Relaxed crystal structures

NSF3 (Pnma), relaxed in HSE06+D3:
{"group": "Pnma", "cell": {"a": 7.25, "b": 6.174, "c": 6.978}, "sites": [["N", "4c", 0.0258, 0.25, 0.138], ["S", "4c", 0.1664, 0.25, -0.001], ["F", "4c", 0.1224, 0.25, 0.7824], ["F", "8d", 0.1904, 0.5668, 0.4846]]}

MoN16S15F48 (Cm), relaxed in HSE06+D3:
{"group": "Cm", "cell": {"a": 20.278, "b": 11.954, "c": 14.418, "beta": 133.58}, "sites": [["Mo", "2a", 0, 0, 0], ["N", "2a", 0.0759, 0, 0.9924], ["N", "2a", 0.0766, 0, 0.4951], ["N", "2a", 0.3135, 0, 0.1134], ["N", "2a", 0.3282, 0, 0.6257], ["N", "2a", 0.5697, 0, 0.4835], ["N", "2a", 0.574, 0, 0.9858], ["N", "2a", 0.815, 0, 0.6159], ["N", "2a", 0.816, 0, 0.1215], ["N", "4b", 0.0969, 0.2322, 0.1382], ["N", "4b", 0.0986, 0.2487, 0.6507], ["N", "4b", 0.3527, 0.2505, 0.0242], ["N", "4b", 0.3562, 0.2517, 0.5167], ["S", "2a", 0.0026, 0, 0.4852], ["S", "2a", 0.2494, 0, 0.9787], ["S", "2a", 0.2553, 0, 0.4917], ["S", "2a", 0.502, 0, 0.4868], ["S", "2a", 0.5025, 0, 0.9816], ["S", "2a", 0.7509, 0, 0.4812], ["S", "2a", 0.7534, 0, 0.9869], ["S", "4b", 0.1703, 0.2533, 0.6557], ["S", "4b", 0.173, 0.2436, 0.1532], ["S", "4b", 0.4203, 0.2503, 0.6514], ["S", "4b", 0.4213, 0.2474, 0.1588], ["F", "2a", 0.0159, 0, 0.6043], ["F", "2a", 0.0616, 0, 0.1707], ["F", "2a", 0.2713, 0, 0.4013], ["F", "2a", 0.2786, 0, 0.9041], ["F", "2a", 0.5215, 0, 0.1056], ["F", "2a", 0.5256, 0, 0.6139], ["F", "2a", 0.78, 0, 0.4065], ["F", "2a", 0.7854, 0, 0.9157], ["F", "4b", 0.1529, 0.2541, 0.5332], ["F", "4b", 0.163, 0.2502, 0.0372], ["F", "4b", 0.1792, 0.0945, 0.8985], ["F", "4b", 0.1806, 0.4054, 0.4006], ["F", "4b", 0.1836, 0.4055, 0.9051], ["F", "4b", 0.1848, 0.0949, 0.4208], ["F", "4b", 0.2376, 0.3442, 0.2227], ["F", "4b", 0.238, 0.3512, 0.7187], ["F", "4b", 0.2442, 0.1621, 0.7225], ["F", "4b", 0.2492, 0.1556, 0.2242], ["F", "4b", 0.3911, 0.2437, 0.7253], ["F", "4b", 0.3989, 0.2435, 0.2417], ["F", "4b", 0.428, 0.3778, 0.9086], ["F", "4b", 0.4313, 0.0945, 0.4264], ["F", "4b", 0.4315, 0.4054, 0.4172], ["F", "4b", 0.4319, 0.0947, 0.9181], ["F", "4b", 0.4881, 0.347, 0.7326], ["F", "4b", 0.4917, 0.1521, 0.2319], ["F", "4b", 0.4923, 0.3413, 0.2376], ["F", "4b", 0.4931, 0.1582, 0.7306]]}

(AsSF3)(NSF3)15 (Cm), relaxed in HSE06+D3:
{"group": "Cm", "cell": {"a": 20.231, "b": 12.671, "c": 14.091, "beta": 134.1}, "sites": [["As", "2a", 0, 0, 0], ["N", "2a", 0.0226, 0, 0.525], ["N", "2a", 0.2743, 0, 0.1651], ["N", "2a", 0.2754, 0, 0.6529], ["N", "2a", 0.5295, 0, 0.0245], ["N", "2a", 0.5328, 0, 0.5338], ["N", "2a", 0.7805, 0, 0.1623], ["N", "2a", 0.8033, 0, 0.6859], ["N", "4b", 0.0081, 0.2532, 0.6391], ["N", "4b", 0.2536, 0.2431, 0.0076], ["N", "4b", 0.2557, 0.2566, 0.5056], ["N", "4b", 0.4978, 0.224, 0.1405], ["S", "2a", 0.099, 0, 0.6628], ["S", "2a", 0.1058, 0, 0.1905], ["S", "2a", 0.3472, 0, 0.1721], ["S", "2a", 0.3494, 0, 0.6623], ["S", "2a", 0.602, 0, 0.1631], ["S", "2a", 0.6029, 0, 0.6727], ["S", "2a", 0.851, 0, 0.1643], ["S", "2a", 0.8521, 0, 0.6484], ["S", "4b", 0.1808, 0.2463, 0.0007], ["S", "4b", 0.1855, 0.2581, 0.5042], ["S", "4b", 0.4274, 0.2264, 0.0017], ["S", "4b", 0.4364, 0.2482, 0.5003], ["F", "2a", 0.0876, 0, 0.7605], ["F", "2a", 0.0962, 0, 0.293], ["F", "2a", 0.3293, 0, 0.046], ["F", "2a", 0.3342, 0, 0.5389], ["F", "2a", 0.5816, 0, 0.7587], ["F", "2a", 0.5848, 0, 0.254], ["F", "2a", 0.8036, 0, 0.503], ["F", "2a", 0.8294, 0, 0.0351], ["F", "4b", 0.1053, 0.1609, 0.9281], ["F", "4b", 0.1102, 0.1731, 0.4343], ["F", "4b", 0.1127, 0.3393, 0.9371], ["F", "4b", 0.1181, 0.3515, 0.4465], ["F", "4b", 0.1706, 0.0894, 0.7343], ["F", "4b", 0.1736, 0.4106, 0.2385], ["F", "4b", 0.1747, 0.4108, 0.751], ["F", "4b", 0.181, 0.0897, 0.2701], ["F", "4b", 0.1979, 0.2441, 0.1258], ["F", "4b", 0.2075, 0.2537, 0.6336], ["F", "4b", 0.3525, 0.3127, 0.9258], ["F", "4b", 0.3588, 0.135, 0.9195], ["F", "4b", 0.3639, 0.3368, 0.425], ["F", "4b", 0.3656, 0.1584, 0.4218], ["F", "4b", 0.419, 0.0892, 0.2395], ["F", "4b", 0.4198, 0.4109, 0.6902], ["F", "4b", 0.4212, 0.0894, 0.7316], ["F", "4b", 0.4224, 0.4106, 0.2287], ["F", "4b", 0.4485, 0.2369, 0.9153], ["F", "4b", 0.4559, 0.2523, 0.4122]]}

N16PoS15F48 (Cm), relaxed in HSE06+D3:
{"group": "Cm", "cell": {"a": 19.518, "b": 11.682, "c": 14.739, "beta": 130.09}, "sites": [["N", "2a", 0, 0, 0], ["N", "2a", 0.0002, 0, 0.5133], ["N", "2a", 0.2263, 0, 0.1256], ["N", "2a", 0.2287, 0, 0.632], ["N", "2a", 0.477, 0, 0.4503], ["N", "2a", 0.5046, 0, 0.018], ["N", "2a", 0.7005, 0, 0.6162], ["N", "2a", 0.7399, 0, 0.1437], ["N", "4b", 0.2138, 0.2495, 0.4831], ["N", "4b", 0.221, 0.2484, 0.9866], ["N", "4b", 0.4504, 0.2477, 0.091], ["N", "4b", 0.4519, 0.2265, 0.5728], ["Po", "2a", 0.5543, 0, 0.6193], ["S", "2a", 0.0546, 0, 0.1244], ["S", "2a", 0.055, 0, 0.6377], ["S", "2a", 0.3021, 0, 0.1336], ["S", "2a", 0.3067, 0, 0.645], ["S", "2a", 0.562, 0, 0.1426], ["S", "2a", 0.7818, 0, 0.6375], ["S", "2a", 0.8095, 0, 0.1387], ["S", "4b", 0.129, 0.2363, 0.451], ["S", "4b", 0.1375, 0.2567, 0.9591], ["S", "4b", 0.3813, 0.2484, 0.4517], ["S", "4b", 0.3901, 0.2473, 0.9663], ["F", "2a", 0.0142, 0, 0.1863], ["F", "2a", 0.0138, 0, 0.6991], ["F", "2a", 0.2947, 0, 0.0231], ["F", "2a", 0.3026, 0, 0.5369], ["F", "2a", 0.5046, 0, 0.7007], ["F", "2a", 0.5259, 0, 0.2101], ["F", "2a", 0.7839, 0, 0.5354], ["F", "2a", 0.7916, 0, 0.0207], ["F", "4b", 0.0519, 0.32, 0.3657], ["F", "4b", 0.0617, 0.1698, 0.8764], ["F", "4b", 0.072, 0.1282, 0.3878], ["F", "4b", 0.077, 0.3622, 0.8978], ["F", "4b", 0.116, 0.2387, 0.5435], ["F", "4b", 0.1217, 0.0968, 0.2024], ["F", "4b", 0.1218, 0.0968, 0.7154], ["F", "4b", 0.1287, 0.2506, 0.0558], ["F", "4b", 0.13, 0.4031, 0.2183], ["F", "4b", 0.1393, 0.382, 0.7331], ["F", "4b", 0.303, 0.1645, 0.3719], ["F", "4b", 0.3202, 0.152, 0.8929], ["F", "4b", 0.3217, 0.3549, 0.4105], ["F", "4b", 0.3235, 0.3457, 0.8931], ["F", "4b", 0.3505, 0.4033, 0.7067], ["F", "4b", 0.3722, 0.0967, 0.1967], ["F", "4b", 0.3759, 0.097, 0.71], ["F", "4b", 0.3795, 0.4033, 0.1945], ["F", "4b", 0.3975, 0.2647, 0.3631], ["F", "4b", 0.4229, 0.244, 0.8948]]}

WN16S15F48 (Cm), relaxed in HSE06+D3:
{"group": "Cm", "cell": {"a": 20.202, "b": 11.53, "c": 14.728, "beta": 132.61}, "sites": [["W", "2a", 0, 0, 0], ["N", "2a", 0.0542, 0, 0.4714], ["N", "2a", 0.0716, 0, 0.9798], ["N", "2a", 0.2905, 0, 0.0907], ["N", "2a", 0.3049, 0, 0.6078], ["N", "2a", 0.5528, 0, 0.4695], ["N", "2a", 0.5538, 0, 0.9685], ["N", "2a", 0.7845, 0, 0.5857], ["N", "2a", 0.7871, 0, 0.0958], ["N", "4b", 0.0698, 0.206, 0.099], ["N", "4b", 0.0801, 0.2499, 0.6328], ["N", "4b", 0.3385, 0.2505, 0.0126], ["N", "4b", 0.3417, 0.2527, 0.5084], ["S", "2a", 0.23, 0, 0.961], ["S", "2a", 0.2375, 0, 0.4782], ["S", "2a", 0.4794, 0, 0.9585], ["S", "2a", 0.4829, 0, 0.4691], ["S", "2a", 0.7273, 0, 0.4565], ["S", "2a", 0.7309, 0, 0.9666], ["S", "2a", 0.9802, 0, 0.4621], ["S", "4b", 0.1517, 0.2321, 0.1315], ["S", "4b", 0.1547, 0.2538, 0.6435], ["S", "4b", 0.4024, 0.2551, 0.6381], ["S", "4b", 0.4032, 0.2497, 0.1424], ["F", "2a", 0.061, 0, 0.1678], ["F", "2a", 0.2604, 0, 0.3972], ["F", "2a", 0.2635, 0, 0.8928], ["F", "2a", 0.4924, 0, 0.0749], ["F", "2a", 0.5009, 0, 0.5889], ["F", "2a", 0.7637, 0, 0.3919], ["F", "2a", 0.7693, 0, 0.905], ["F", "2a", 0.9914, 0, 0.5765], ["F", "4b", 0.144, 0.2568, 0.5293], ["F", "4b", 0.1582, 0.2499, 0.0347], ["F", "4b", 0.1587, 0.4019, 0.3747], ["F", "4b", 0.1615, 0.0981, 0.8819], ["F", "4b", 0.1629, 0.402, 0.8849], ["F", "4b", 0.1681, 0.0984, 0.4063], ["F", "4b", 0.2022, 0.3429, 0.2035], ["F", "4b", 0.2236, 0.3529, 0.7105], ["F", "4b", 0.2259, 0.1567, 0.7083], ["F", "4b", 0.2336, 0.1522, 0.2137], ["F", "4b", 0.3701, 0.2513, 0.7073], ["F", "4b", 0.3771, 0.2458, 0.2196], ["F", "4b", 0.4098, 0.0982, 0.8946], ["F", "4b", 0.4097, 0.402, 0.3961], ["F", "4b", 0.4127, 0.098, 0.4081], ["F", "4b", 0.4159, 0.3859, 0.8976], ["F", "4b", 0.4679, 0.3567, 0.7142], ["F", "4b", 0.4716, 0.3488, 0.2181], ["F", "4b", 0.4742, 0.1527, 0.2166], ["F", "4b", 0.4748, 0.1609, 0.7185]]}

(NSF3)15(NSeF3) (Cm), relaxed in HSE06+D3:
{"group": "Cm", "cell": {"a": 19.997, "b": 12.307, "c": 14.054, "beta": 133.23}, "sites": [["N", "2a", 0, 0, 0], ["N", "2a", 0.0018, 0, 0.5014], ["N", "2a", 0.2443, 0, 0.1327], ["N", "2a", 0.2468, 0, 0.6357], ["N", "2a", 0.495, 0, 0.9828], ["N", "2a", 0.4999, 0, 0.5021], ["N", "2a", 0.7416, 0, 0.132], ["N", "2a", 0.7473, 0, 0.6377], ["N", "4b", 0.2231, 0.2494, 0.9745], ["N", "4b", 0.2254, 0.2479, 0.4793], ["N", "4b", 0.4685, 0.2455, 0.1016], ["N", "4b", 0.4705, 0.2494, 0.6084], ["Se", "2a", 0.5672, 0, 0.1365], ["S", "2a", 0.067, 0, 0.1374], ["S", "2a", 0.068, 0, 0.6388], ["S", "2a", 0.3163, 0, 0.634], ["S", "2a", 0.3178, 0, 0.1393], ["S", "2a", 0.5683, 0, 0.6395], ["S", "2a", 0.8142, 0, 0.1367], ["S", "2a", 0.8175, 0, 0.6374], ["S", "4b", 0.1501, 0.2483, 0.9689], ["S", "4b", 0.1514, 0.2488, 0.4715], ["S", "4b", 0.3982, 0.2499, 0.9645], ["S", "4b", 0.4025, 0.2502, 0.4711], ["F", "2a", 0.0404, 0, 0.218], ["F", "2a", 0.0406, 0, 0.7182], ["F", "2a", 0.2943, 0, 0.5051], ["F", "2a", 0.3017, 0, 0.0149], ["F", "2a", 0.5368, 0, 0.2243], ["F", "2a", 0.5441, 0, 0.723], ["F", "2a", 0.7964, 0, 0.5092], ["F", "2a", 0.7966, 0, 0.0112], ["F", "4b", 0.0777, 0.3393, 0.9016], ["F", "4b", 0.0795, 0.1555, 0.9034], ["F", "4b", 0.0787, 0.1579, 0.4025], ["F", "4b", 0.0808, 0.3417, 0.4055], ["F", "4b", 0.1379, 0.0919, 0.2171], ["F", "4b", 0.1389, 0.0919, 0.7191], ["F", "4b", 0.1395, 0.4081, 0.7177], ["F", "4b", 0.1464, 0.4004, 0.2319], ["F", "4b", 0.1665, 0.2479, 0.595], ["F", "4b", 0.1669, 0.2486, 0.0937], ["F", "4b", 0.325, 0.1603, 0.8842], ["F", "4b", 0.3291, 0.3441, 0.8925], ["F", "4b", 0.3304, 0.1593, 0.3918], ["F", "4b", 0.3325, 0.3431, 0.3934], ["F", "4b", 0.3857, 0.4081, 0.2024], ["F", "4b", 0.3878, 0.0918, 0.6965], ["F", "4b", 0.3891, 0.092, 0.206], ["F", "4b", 0.3889, 0.4081, 0.7005], ["F", "4b", 0.4196, 0.2523, 0.8777], ["F", "4b", 0.4273, 0.2494, 0.3884]]}

(NSF3)15(PSF3) (Cm), relaxed in HSE06+D3:
{"group": "Cm", "cell": {"a": 20.124, "b": 12.522, "c": 14.073, "beta": 133.52}, "sites": [["P", "2a", 0, 0, 0], ["N", "2a", 0.0012, 0, 0.4824], ["N", "2a", 0.2431, 0, 0.3406], ["N", "2a", 0.2483, 0, 0.8433], ["N", "2a", 0.495, 0, 0.4778], ["N", "2a", 0.5012, 0, 0.9836], ["N", "2a", 0.7509, 0, 0.3492], ["N", "2a", 0.7513, 0, 0.8469], ["N", "4b", 0.0248, 0.2533, 0.3734], ["N", "4b", 0.0307, 0.2654, 0.8724], ["N", "4b", 0.2704, 0.2489, 0.9998], ["N", "4b", 0.2723, 0.2458, 0.5019], ["S", "2a", 0.1768, 0, 0.8401], ["S", "2a", 0.1838, 0, 0.3612], ["S", "2a", 0.4272, 0, 0.34], ["S", "2a", 0.4299, 0, 0.8461], ["S", "2a", 0.6773, 0, 0.3414], ["S", "2a", 0.6781, 0, 0.84], ["S", "2a", 0.9218, 0, 0.8226], ["S", "2a", 0.9304, 0, 0.3448], ["S", "4b", 0.0946, 0.2524, 0.5111], ["S", "4b", 0.0996, 0.2613, 0.01], ["S", "4b", 0.3445, 0.2469, 0.5067], ["S", "4b", 0.3447, 0.2489, 0.0093], ["F", "2a", 0.1962, 0, 0.9672], ["F", "2a", 0.219, 0, 0.4989], ["F", "2a", 0.4488, 0, 0.7568], ["F", "2a", 0.4517, 0, 0.2574], ["F", "2a", 0.6926, 0, 0.4649], ["F", "2a", 0.6949, 0, 0.9649], ["F", "2a", 0.9508, 0, 0.2571], ["F", "2a", 0.9538, 0, 0.747], ["F", "4b", 0.0727, 0.2496, 0.5969], ["F", "4b", 0.0765, 0.2567, 0.0948], ["F", "4b", 0.1057, 0.0904, 0.7753], ["F", "4b", 0.1058, 0.4096, 0.2735], ["F", "4b", 0.1067, 0.4097, 0.7731], ["F", "4b", 0.1135, 0.0901, 0.3084], ["F", "4b", 0.1652, 0.343, 0.5895], ["F", "4b", 0.1663, 0.1624, 0.5873], ["F", "4b", 0.1695, 0.169, 0.0841], ["F", "4b", 0.1721, 0.3495, 0.0932], ["F", "4b", 0.3262, 0.249, 0.3804], ["F", "4b", 0.3309, 0.2565, 0.8872], ["F", "4b", 0.3497, 0.4096, 0.7319], ["F", "4b", 0.356, 0.0903, 0.2608], ["F", "4b", 0.3586, 0.0904, 0.7708], ["F", "4b", 0.3592, 0.4096, 0.2683], ["F", "4b", 0.4129, 0.1553, 0.0704], ["F", "4b", 0.4153, 0.1561, 0.5705], ["F", "4b", 0.4161, 0.3368, 0.574], ["F", "4b", 0.4197, 0.3355, 0.0863]]}

(NSF3)15(NTeF3) (Cm), relaxed in HSE06+D3:
{"group": "Cm", "cell": {"a": 19.754, "b": 11.957, "c": 14.428, "beta": 131.75}, "sites": [["N", "2a", 0, 0, 0], ["N", "2a", 0.0004, 0, 0.4933], ["N", "2a", 0.2336, 0, 0.123], ["N", "2a", 0.2341, 0, 0.6224], ["N", "2a", 0.4822, 0, 0.9524], ["N", "2a", 0.5011, 0, 0.5037], ["N", "2a", 0.7179, 0, 0.115], ["N", "2a", 0.7405, 0, 0.6327], ["N", "4b", 0.2167, 0.2476, 0.9707], ["N", "4b", 0.2203, 0.2484, 0.4751], ["N", "4b", 0.4584, 0.2285, 0.0766], ["N", "4b", 0.4579, 0.249, 0.5911], ["Te", "2a", 0.5564, 0, 0.1175], ["S", "2a", 0.0592, 0, 0.1305], ["S", "2a", 0.059, 0, 0.6238], ["S", "2a", 0.3062, 0, 0.6242], ["S", "2a", 0.3101, 0, 0.1344], ["S", "2a", 0.5637, 0, 0.6344], ["S", "2a", 0.795, 0, 0.1277], ["S", "2a", 0.8093, 0, 0.6279], ["S", "4b", 0.1364, 0.2416, 0.95], ["S", "4b", 0.1408, 0.2515, 0.4564], ["S", "4b", 0.3876, 0.246, 0.9481], ["S", "4b", 0.3943, 0.2492, 0.4604], ["F", "2a", 0.0225, 0, 0.1976], ["F", "2a", 0.0221, 0, 0.6903], ["F", "2a", 0.2897, 0, 0.5036], ["F", "2a", 0.3014, 0, 0.0199], ["F", "2a", 0.5177, 0, 0.2048], ["F", "2a", 0.5327, 0, 0.7084], ["F", "2a", 0.7868, 0, 0.0139], ["F", "2a", 0.7882, 0, 0.5041], ["F", "4b", 0.0615, 0.3305, 0.8734], ["F", "4b", 0.0665, 0.1613, 0.3798], ["F", "4b", 0.0711, 0.1416, 0.8834], ["F", "4b", 0.0741, 0.3502, 0.3918], ["F", "4b", 0.1279, 0.0946, 0.2108], ["F", "4b", 0.1278, 0.0945, 0.7045], ["F", "4b", 0.1334, 0.4054, 0.7118], ["F", "4b", 0.1375, 0.2428, 0.0579], ["F", "4b", 0.1412, 0.3908, 0.2246], ["F", "4b", 0.1434, 0.2473, 0.5658], ["F", "4b", 0.3099, 0.1618, 0.8644], ["F", "4b", 0.3229, 0.1562, 0.3836], ["F", "4b", 0.3255, 0.3489, 0.8972], ["F", "4b", 0.3263, 0.3454, 0.3845], ["F", "4b", 0.3657, 0.4055, 0.1952], ["F", "4b", 0.377, 0.0945, 0.6857], ["F", "4b", 0.3801, 0.4055, 0.6862], ["F", "4b", 0.3806, 0.0947, 0.2013], ["F", "4b", 0.406, 0.2585, 0.8601], ["F", "4b", 0.424, 0.2467, 0.3848]]}
